Relaxed structures: amorphous B68Si32 oxide

A learned potential made each cell by melting and quenching, and DFT then relaxed it at 0 K.

A cell of the glass, with its volume free (B26O63Si12), relaxed in r2SCAN+rVV10:
101
Lattice="11.0438 0 0 0 11.0438 0 0 0 11.0438" pbc="T T T"
O 8.971 10.07 0.126
B 1.935 0.165 0.446
B 4.919 4.81 0.449
O 9.1 6.399 0.412
O 1.215 7.428 0.739
B 2.589 4.713 0.801
O 2.101 9.919 0.89
O 3.826 4.226 1.046
O 1.083 1.017 1.1
B 9.64 3.763 1.062
O 8.445 3.138 1.175
O 5.691 5.679 1.185
B 9.386 9.306 1.171
O 1.522 4.204 1.451
Si 1.15 8.811 1.587
O 10.68 9.36 1.616
O 8.461 8.483 1.771
Si 8.783 6.905 1.912
B 6.622 5.166 2.02
O 10.355 4.029 2.202
B 0.515 0.937 2.344
B 7.647 2.99 2.291
B 0.573 4.558 2.334
O 6.573 3.832 2.373
O 10.237 1.235 2.463
O 7.616 5.967 2.506
O 10.085 6.787 2.83
O 1.658 8.443 3.062
O 7.881 2.058 3.253
O 0.835 5.388 3.398
O 1.228 0.588 3.454
Si 9.299 1.439 3.765
B 10.938 6.317 3.766
O 4.59 9.285 3.873
B 4.566 7.936 4.203
O 5.705 7.191 4.315
B 2.235 8.267 4.274
O 3.625 0.349 4.436
O 3.323 7.404 4.41
O 9.07 0.003 4.458
O 2.355 2.695 4.476
Si 2.209 1.092 4.625
O 9.957 2.48 4.816
O 4.345 3.933 4.782
B 4.395 10.322 4.754
O 6.556 4.665 5.03
O 8.207 6.629 5.079
O 10.843 6.764 5.061
B 3.062 3.647 5.153
B 5.598 3.711 5.239
Si 6.644 6.262 5.251
O 1.711 8.948 5.331
O 7.17 9.956 5.296
B 8.393 10.511 5.507
O 5.917 2.562 5.921
Si 9.555 6.318 5.938
O 4.948 10.224 6.006
O 1.612 0.773 6.102
O 2.482 4.344 6.178
O 9.764 4.744 6.216
Si 9.809 3.144 6.289
B 6.2 9.762 6.264
B 1.796 8.87 6.698
O 6.168 6.498 6.785
O 8.915 10.596 6.793
O 8.414 2.693 6.952
Si 6.889 2.259 7.181
O 11.033 2.602 7.192
B 3.125 4.856 7.276
O 9.348 7.152 7.299
O 2.983 8.575 7.316
O 6.94 0.662 7.436
O 6.484 9.044 7.396
O 0.667 9.056 7.433
Si 0.999 1.375 7.478
B 8.103 0.002 7.808
O 4.132 4.13 7.839
O 2.765 6.06 7.779
Si 6.277 7.559 8.003
O 0.245 0.201 8.288
B 0.034 9.893 8.285
O 2.2 1.914 8.42
Si 3.29 7.443 8.434
O 6.332 2.983 8.502
B 8.83 6.767 8.509
O 4.871 7.461 8.805
O 7.573 7.179 8.914
Si 4.919 3.481 9.08
O 8.383 10.939 9.122
O 9.575 5.88 9.222
O 10.225 9.395 9.25
B 2.929 1.583 9.529
O 4.085 2.274 9.764
O 2.402 7.747 9.756
B 9.227 10.142 9.845
O 5.281 4.572 10.215
O 2.581 0.57 10.37
B 9.548 5.509 10.528
B 2.022 6.953 10.792
O 10.002 4.27 10.877
O 2.487 5.669 10.852

A cell of the glass, with its volume free (B24O60Si12), relaxed in r2SCAN+rVV10:
96
Lattice="11.0594 0 0 0 11.0594 0 0 0 11.0594" pbc="T T T"
O 4.099 2.233 0.057
B 0.91 10.54 0.155
O 0.596 0.805 0.356
O 10.434 5.02 0.809
O 1.808 9.892 0.945
B 10.7 3.685 0.992
O 4.183 6.815 1.187
O 6.511 9.181 1.427
Si 4.634 2.705 1.484
O 4.755 4.31 1.481
O 6.691 6.116 1.718
O 6.095 2.103 1.831
O 8.914 6.911 1.798
Si 5.124 5.778 2.002
Si 10.266 6.083 2.03
O 0.489 7.061 2.143
O 4.145 9.884 2.11
O 11.044 3.204 2.245
Si 2.569 9.731 2.347
B 7.677 6.789 2.383
O 3.585 2.226 2.651
Si 5.642 9.758 2.67
B 6.552 1.416 2.911
B 1.543 7.179 3.016
O 2.295 8.299 3.04
O 6.184 0.129 3.16
B 10.89 3.956 3.381
O 10.167 5.139 3.366
O 2.159 10.883 3.401
O 4.908 5.938 3.593
O 7.538 7.268 3.647
O 10.965 10.218 3.647
O 7.395 2.009 3.811
O 1.862 6.151 3.867
B 3.627 2.57 3.977
O 5.744 8.799 3.97
B 0.978 10.966 4.047
O 4.614 3.453 4.377
B 6.559 7.812 4.44
O 8.835 10.95 4.353
O 0.415 3.588 4.549
B 9.911 10.142 4.533
O 2.791 2.098 4.918
Si 4.714 4.975 4.887
Si 8.112 1.174 5.01
B 2.105 5.71 5.136
O 0.851 0.696 5.16
B 1.738 1.629 5.623
O 9.265 2.128 5.632
O 3.35 5.445 5.617
O 10.04 9.29 5.591
B 0.213 4.381 5.682
O 6.496 7.405 5.74
O 5.976 5.095 5.889
O 1.047 5.407 5.962
O 7.066 0.75 6.18
B 6.76 6.161 6.264
B 9.278 3.154 6.519
O 10.251 4.116 6.52
B 9.459 9.549 6.819
O 1.574 2.064 6.921
O 8.139 9.832 6.928
B 7.209 10.815 7.114
O 7.757 5.978 7.174
O 8.293 3.322 7.443
O 10.243 9.549 7.916
O 1.584 10.739 8.051
Si 8.142 4.75 8.207
O 6.442 10.756 8.225
Si 1.502 1.281 8.33
O 1.398 8.16 8.497
Si 0.618 9.562 8.637
O 4.919 1.331 9.038
O 9.501 5.166 8.97
B 5.779 0.303 9.243
O 0.13 1.564 9.156
O 6.846 4.524 9.172
O 2.648 1.804 9.34
B 10.192 6.242 9.443
B 1.522 7.113 9.379
O 0.507 6.213 9.533
B 3.91 1.794 9.846
B 6.378 5.662 9.763
O 9.536 7.4 9.824
O 5.04 5.818 9.961
B 8.201 7.63 10.033
O 7.274 6.634 10.085
O 2.7 6.971 10.07
O 7.741 8.901 10.233
O 0.337 9.848 10.198
O 5.015 8.429 10.363
B 0.09 1.725 10.527
O 5.935 10.844 10.508
Si 4.199 7.048 10.627
Si 6.298 9.305 10.872
O 10.615 2.893 10.964

A cell of the glass, with its volume free (B26O63Si12), relaxed in r2SCAN+rVV10:
101
Lattice="10.9298 0 0 0 10.9298 0 0 0 10.9298" pbc="T T T"
B 8.994 2.132 0.064
O 8.91 3.488 0.19
O 1.281 4.512 0.261
B 4.812 5.426 0.293
O 0.23 6.641 0.362
B 10.712 9.976 0.547
Si 2.644 3.722 0.566
O 4.747 1.637 0.732
B 6.507 9.122 0.734
O 1.086 9.64 0.688
O 8.4 1.456 1.111
O 7.414 10.03 1.184
B 8.888 3.83 1.522
O 5.433 5.34 1.514
B 10.518 6.763 1.545
O 9.476 7.643 1.596
O 5.532 8.698 1.655
B 2.015 9.492 1.686
O 10.017 10.394 1.659
Si 8.515 0.041 1.876
O 2.804 10.575 2
B 4.979 1.841 2.065
O 7.838 4.46 2.097
O 10.036 3.592 2.237
O 2.861 3.661 2.18
O 2.154 8.25 2.236
O 5.774 2.867 2.496
Si 6.277 4.391 2.509
O 7.339 7.481 2.476
B 6.041 7.912 2.645
O 10.802 6.031 2.658
B 8.659 7.683 2.701
O 4.52 0.967 3.008
B 3.7 10.798 3.026
O 2.658 6.134 3.068
B 2.499 7.471 3.304
Si 10.553 4.616 3.38
O 8.268 0.215 3.474
Si 2.524 4.581 3.473
O 5.341 7.517 3.746
O 9.199 7.876 3.938
O 1.041 4.191 4.006
O 6.175 5.032 3.996
O 3.797 10.031 4.132
O 8.527 2.568 4.572
O 9.448 4.754 4.553
O 2.626 7.967 4.581
O 3.55 4.229 4.656
Si 6.033 6.435 4.788
Si 8.635 0.982 4.858
B 3.339 9.071 4.978
B 8.62 3.818 5.118
B 8.739 7.335 5.12
O 7.451 6.977 5.291
O 10.158 0.704 5.354
O 2.769 2.055 5.813
Si 3.765 3.301 5.936
O 1.647 0.07 6.142
O 7.703 0.502 6.111
O 5.109 6.348 6.104
O 5.346 2.924 6.246
O 7.923 4.193 6.213
O 9.599 7.156 6.161
O 10.677 9.225 6.154
O 3.655 9.268 6.288
Si 0.09 10.765 6.416
B 2.541 0.977 6.618
B 10.596 7.954 6.617
B 5.006 6.976 7.321
B 7.905 0.836 7.432
B 5.151 3.725 7.393
O 3.811 4.096 7.407
O 0.551 7.471 7.549
B 3.441 8.718 7.525
Si 7.681 3.724 7.731
O 3.149 0.901 7.839
O 3.79 7.426 7.766
O 7.865 2.13 7.872
O 10.775 0.285 7.959
O 6.114 7.23 8.096
O 6.157 4.101 8.211
O 8.284 10.806 8.358
O 8.723 4.56 8.618
B 0.139 6.651 8.565
O 3.069 9.518 8.572
B 3.258 10.853 8.802
O 9.75 6.666 8.922
Si 9.69 0.144 9.159
B 8.719 5.822 9.153
O 1.038 5.879 9.251
Si 6.361 7.171 9.706
O 7.676 6.264 9.922
O 3.687 0.277 10.048
O 9.635 1.557 9.954
O 10.121 9.942 10.224
O 5.099 6.451 10.393
O 6.562 8.638 10.393
B 0.872 5.661 10.588
O 3.871 4.527 10.833
B 3.655 1.357 10.871
O 2.584 2.22 10.884
